Relaxed structures: PbO2

In PbO2, one Pb atom in 8 was replaced by P, Zr or Ir. All runs used one cell of 24 atoms, in which the atoms and the lattice relaxed.

Ir substituting for Pb in PbO2 (Pa-3), 1 in 8, spin-polarized, relaxed in r2SCAN:
{"group": "R-3", "cell": {"a": 7.471, "c": 18.822}, "sites": [["Ir", "3a", 0, 0, 0], ["O", "6c", 0, 0, 0.1763], ["O", "6c", 0, 0, 0.3305], ["O", "18f", 0.0442, 0.248, 0.9467], ["O", "18f", 0.0517, 0.4541, 0.1109], ["Pb", "3b", 0, 0, 0.5], ["Pb", "9d", 0, 0.5, 0.5], ["Pb", "9e", 0, 0.5, 0]]}

Ir substituting for Pb in PbO2 (Pa-3), 1 in 8, spin-polarized, relaxed in PBEsol:
{"group": "R-3", "cell": {"a": 7.477, "c": 18.898}, "sites": [["Ir", "3a", 0, 0, 0], ["O", "6c", 0, 0, 0.177], ["O", "6c", 0, 0, 0.331], ["O", "18f", 0.0448, 0.7993, 0.947], ["O", "18f", 0.0497, 0.5928, 0.1114], ["Pb", "3b", 0, 0, 0.5], ["Pb", "9d", 0, 0.5, 0.5], ["Pb", "9e", 0, 0.5, 0]]}

Ir substituting for Pb in PbO2 (Pa-3), 1 in 8, spin-polarized, relaxed in r2SCAN+rVV10:
{"group": "R-3", "cell": {"a": 7.448, "c": 18.741}, "sites": [["Ir", "3a", 0, 0, 0], ["O", "6c", 0, 0, 0.1767], ["O", "6c", 0, 0, 0.3304], ["O", "18f", 0.043, 0.248, 0.9465], ["O", "18f", 0.0521, 0.4534, 0.1108], ["Pb", "3b", 0, 0, 0.5], ["Pb", "9d", 0, 0.5, 0.5], ["Pb", "9e", 0, 0.5, 0]]}
